Relaxed surfaces of KGe2As3O12 (R-3)

Miller indices refer to the conventional cell with roughly a = 8.4 Å, c = 23.0 Å. A slab's termination, or an adsorbate's site, needn't be the most stable one. Unless it was free, the lattice is the bulk crystal's, which may come from another functional.

A (01-12) slab (12 As, 8 Ge, 4 K and 48 O atoms), relaxed in PBEsol with the first 30 atoms held:
72
Lattice="8.2852 0 0 0 9.1287 0 0 0 28.0891" pbc="T T F"
O 7.753 8.818 11.77
O 6.717 6.071 11.992
O 5.399 3.795 12.102
Ge 4.143 2.377 12.204
O 2.795 3.713 12.235
O 2.811 1.037 12.342
O 5.519 1.077 12.277
Ge 0 7.054 12.273
As 1.16 3.895 12.671
As 2.995 8.508 12.71
O 1.023 5.576 12.797
O 1.438 7.996 13.106
O 7.38 7.513 13.891
K 0 0.804 14.045
K 4.143 5.369 14.045
O 4.052 8.165 14
O 4.233 2.572 14.089
O 0.905 3.225 14.198
O 6.847 2.741 14.984
O 7.263 5.162 15.292
As 5.29 2.229 15.379
As 7.125 6.843 15.418
O 5.475 0.572 15.747
O 2.766 0.532 15.812
Ge 0 3.683 15.816
O 5.49 7.025 15.854
Ge 4.143 8.36 15.885
O 2.886 6.942 15.988
O 1.568 4.666 16.097
O 0.533 1.92 16.319
O 3.437 1.705 7.652
O 0.318 6.242 7.916
K 0.027 8.818 7.996
O 2.839 6.485 8.923
As 3.029 1.481 9.201
As 1.207 5.966 9.256
O 1.254 1.716 9.413
O 7.01 4.188 9.747
O 2.963 8.929 9.689
O 7.048 1.542 9.848
O 1.348 4.31 9.79
O 4.915 5.759 9.942
O 5.637 8.399 9.925
Ge 0.079 2.951 10.01
Ge 4.001 7.426 9.957
O 4.034 2.316 10.329
O 0.673 6.993 10.538
As 6.003 4.924 10.936
As 6.426 0.404 10.971
O 3.684 7.3 11.707
O 0.065 2.908 11.804
O 8.278 7.764 16.275
O 4.633 3.424 16.411
As 1.852 1.206 17.132
As 2.271 5.815 17.136
O 7.603 3.769 17.549
O 4.272 8.426 17.759
O 2.667 2.353 18.133
O 3.368 4.985 18.142
Ge 8.233 7.797 18.073
Ge 4.297 3.287 18.153
O 1.312 9.122 18.204
O 6.964 6.449 18.331
O 1.316 6.544 18.373
O 7.057 9.094 18.484
O 5.295 1.82 18.574
As 5.35 0.114 18.85
As 7.138 4.76 18.869
O 5.439 4.315 19.161
O 7.979 4.63 20.246
K 3.925 6.431 20.313
O 4.971 8.742 20.355

A (10-14) slab (18 As, 12 Ge, 6 K and 72 O atoms), relaxed in PBEsol with the first 40 atoms held:
108
Lattice="8.2852 0 0 0 12.3279 0 0 0 28.9021" pbc="T T F"
O 3.597 4.509 12.007
O 5.048 1.064 12.072
O 7.38 6.887 12.305
O 0.546 3.442 12.37
Ge 0 5.224 12.549
O 8.241 9.416 12.495
O 0.091 0.871 12.704
O 2.705 1.779 12.653
Ge 0 11.304 12.651
O 5.49 8.77 13.045
O 2.886 8.891 13.144
As 1.147 2.104 13.213
As 7.125 8.313 13.169
O 6.717 4.816 13.487
O 4.675 2.996 13.642
O 1.376 11.207 13.95
O 6.953 11.266 13.999
O 1.023 5.55 14.083
As 2.307 9.855 14.422
K 4.143 0.596 14.451
As 5.978 3.664 14.48
K 4.143 6.76 14.451
O 7.263 7.97 14.819
O 1.332 2.253 14.903
O 6.909 2.313 14.952
O 3.61 10.523 15.26
O 1.568 8.703 15.415
As 1.16 5.206 15.733
As 7.138 11.415 15.69
O 5.399 4.628 15.758
O 2.795 4.75 15.857
O 8.195 0.321 16.198
O 5.58 11.74 16.249
Ge 0 2.215 16.251
O 0.044 4.103 16.407
Ge 0 8.296 16.353
O 7.739 10.078 16.532
O 0.905 6.632 16.597
O 3.237 0.128 16.831
O 4.688 9.01 16.895
O 4.043 1.08 7.633
O 4.07 3.995 7.735
O 6.539 8.449 7.718
O 4.305 10.168 7.779
O 1.687 2.522 8.014
O 4.043 7.307 8.022
As 3.258 2.526 8.418
As 5.124 8.709 8.463
Ge 4.009 11.809 8.468
Ge 4.203 5.595 8.57
O 6.943 3.112 8.751
K 8.172 0.843 8.944
O 0.379 9.884 9.118
O 2.411 11.711 9.144
O 5.691 5.548 9.489
K 8.152 7.385 9.549
O 2.731 5.544 9.578
O 5.356 12.119 9.571
As 6.6 4.084 10.01
As 1.62 10.379 10.046
O 3.594 2.355 10.082
O 5.311 8.918 10.168
O 2.713 9.103 10.41
O 7.867 4.974 10.715
O 5.832 3.34 11.317
As 2.926 5.852 11.271
O 6.991 11.476 11.336
As 5.382 11.948 11.29
O 1.317 11.393 11.369
O 4.054 7.068 11.625
Ge 4.113 8.964 11.682
Ge 4.18 2.736 11.845
O 1.401 6.287 11.769
O 4.227 10.847 11.858
O 4.058 2.672 17.044
O 6.884 7.232 17.133
Ge 4.105 10.783 17.057
Ge 4.172 4.555 17.22
O 4.232 6.452 17.277
O 6.968 2.126 17.533
As 2.903 1.572 17.612
O 1.295 2.043 17.566
As 5.359 7.667 17.631
O 2.454 10.179 17.585
O 0.418 8.545 18.187
O 5.572 4.417 18.492
O 2.975 4.601 18.734
O 4.692 11.164 18.82
As 6.665 3.14 18.856
As 1.685 9.435 18.892
O 2.929 1.4 19.332
O 5.554 7.975 19.325
K 0.134 6.134 19.353
O 2.595 7.971 19.414
O 5.874 1.808 19.758
O 7.906 3.636 19.784
K 0.113 0.349 19.958
O 1.343 10.408 20.151
Ge 4.082 7.924 20.332
Ge 4.276 1.711 20.434
As 3.161 4.81 20.44
As 5.028 10.993 20.484
O 4.243 6.213 20.88
O 6.599 10.997 20.888
O 3.98 3.352 21.123
O 1.747 5.07 21.184
O 4.215 9.525 21.167
O 4.242 0.112 21.269

A (02-27) slab (30 As, 20 Ge, 10 K and 120 O atoms), relaxed in PBEsol with the first 81 atoms held:
180
Lattice="8.2852 0 0 4.1426 22.8496 0 0 0 29.3896" pbc="T T F"
O 9.633 18.704 11.998
O 1.438 6.322 12.051
Ge 4.143 9.945 12.121
O 7.029 18.589 12.105
K 4.143 3.539 12.253
O 5.399 11.338 12.402
Ge 8.285 19.982 12.385
O 6.847 0.756 12.455
O 2.795 11.223 12.509
O 9.617 21.311 12.611
As 5.29 0.157 12.699
O 7.38 5.646 12.679
O 4.098 19.159 12.715
O 6.909 21.255 12.663
O 3.597 15.069 12.807
O 6.717 13.561 12.905
As 6.45 17.189 12.881
O 4.052 6.245 12.958
As 9.446 11.282 12.977
O 7.263 3.006 13.4
Ge 8.285 14.433 13.439
O 7.753 16.267 13.426
Ge 8.285 1.441 13.509
K 8.285 7.937 13.474
O 9.308 12.868 13.548
O 4.675 22.457 13.522
O 1.568 2.313 14.043
As 7.125 4.592 13.971
O 4.233 9.628 13.99
O 4.688 0.805 14.141
As 5.978 21.534 14.067
As 2.995 15.717 14.249
O 8.33 19.565 14.233
O 9.19 10.228 14.269
O 11.096 17.412 14.337
O 5.519 17.468 14.285
O 5.49 4.65 14.439
O 2.886 4.535 14.546
O 9.723 15.118 14.493
Ge 4.143 18.741 14.563
K 4.143 12.335 14.695
Ge 4.143 5.929 14.827
O 5.399 20.134 14.843
O 6.847 9.552 14.897
O 11.08 20.019 14.95
O 2.766 7.202 15.105
O 5.475 7.258 15.052
As 5.29 8.953 15.141
O 7.38 14.442 15.12
O 7.739 1.015 15.249
O 8.241 5.105 15.156
As 2.307 3.136 15.323
O 6.717 22.357 15.346
O 4.052 15.041 15.4
As 9.446 20.078 15.419
O 7.263 11.802 15.842
Ge 4.143 0.379 15.88
O 3.61 2.213 15.867
K 8.285 16.733 15.916
O 8.818 8.403 15.964
Ge 8.285 10.237 15.951
O 9.308 21.664 15.989
As 7.125 13.388 16.412
O 4.233 18.424 16.431
As 1.835 7.48 16.508
O 9.854 11.109 16.485
O 4.688 9.601 16.582
As 7.138 1.663 16.69
O 1.376 3.415 16.727
O 4.187 5.511 16.675
O 9.19 19.024 16.711
O 6.953 3.358 16.779
O 5.58 1.064 16.934
O 5.49 13.447 16.881
Ge 8.285 4.687 17.004
O 2.886 13.331 16.988
K 4.143 21.131 17.136
O 1.257 6.081 17.285
Ge 4.143 14.725 17.268
O 6.847 18.348 17.338
O 6.938 5.966 17.392
O 6.818 3.888 7.5
O 3.408 10.736 7.651
O 8.475 20.594 7.905
O 4.592 5.326 8.206
K 4.287 13.002 8.393
O 3.03 8.093 8.578
As 5.891 4.141 8.787
Ge 4.254 6.857 8.986
O 5.744 7.828 8.975
As 3.002 9.843 8.951
O 8.636 15.12 8.977
K 8.897 18.145 9.144
O 8.317 1.948 9.182
As 8.318 21.511 9.244
O 7.065 22.778 9.3
O 9.622 9.959 9.42
O 9.513 22.803 9.515
O 5.172 2.789 9.618
O 7.127 9.934 9.588
Ge 4.058 1.282 9.881
O 9.632 12.585 9.94
O 2.723 2.553 10.038
O 2.891 14.794 9.981
Ge 8.436 11.188 10.09
O 11.442 19.778 10.144
O 6.509 5.07 10.171
O 4.073 10.275 10.249
O 7.024 12.436 10.221
As 9.471 14.362 10.156
K 12.235 22.269 10.202
As 6.598 8.488 10.307
As 1.003 2.501 10.36
O 3.677 6.211 10.507
O 8.112 20.38 10.532
O 0.918 4.27 10.646
O 7.905 7.405 10.639
O 4.888 13.807 10.853
O 3.159 17.154 10.898
Ge 8.071 5.567 11.029
Ge 4.038 15.607 11.199
As 11.26 18.825 11.464
As 6.007 12.759 11.587
O 5.702 16.322 11.56
O 4.198 1.014 11.673
O 5.664 8.665 11.721
O 9.006 14.786 11.735
O 0.869 1.616 11.807
O 8.359 10.683 11.813
As 2.964 6.922 11.897
O 2.838 8.617 11.893
O 5.471 16.052 17.388
O 8.22 14.009 17.542
As 5.326 17.735 17.501
O 3.281 0.202 17.562
O 7.512 9.859 17.587
O 10.902 16.023 17.621
O 8.237 0.806 17.7
O 2.584 8.349 17.803
As 2.296 11.899 17.826
As 5.307 5.857 17.94
Ge 4.24 9.105 18.223
Ge 8.521 19.093 18.382
O 5.099 7.512 18.469
O 3.433 10.855 18.505
O 8.684 17.271 18.728
O 7.379 20.402 18.712
O 8.479 4.29 18.844
O 4.58 18.437 18.866
As 7.287 22.163 19.016
O 9.529 12.228 19.135
O 4.185 14.49 19.119
As 9.996 16.175 19.065
O 5.122 4.868 19.23
As 7.09 10.307 19.194
O 10.084 19.636 19.183
O 6.938 12.079 19.31
Ge 8.133 13.468 19.277
O 5.569 22.121 19.314
K 4.327 2.416 19.36
O 5.422 9.834 19.394
Ge 8.367 0.538 19.506
O 7.049 1.875 19.833
O 9.44 14.744 19.763
O 11.413 21.89 19.773
O 6.927 14.679 19.909
O 1.206 1.889 20.092
As 8.238 3.168 20.135
O 8.253 22.722 20.194
K 7.741 6.661 20.331
O 7.989 9.532 20.308
O 10.815 16.879 20.393
Ge 4.065 17.777 20.418
As 5.27 14.763 20.458
As 10.713 20.512 20.598
O 5.292 16.571 20.782
O 3.728 19.343 21.154
O 8.072 4.079 21.471
O 4.862 13.947 21.781
O 9.763 20.772 21.866
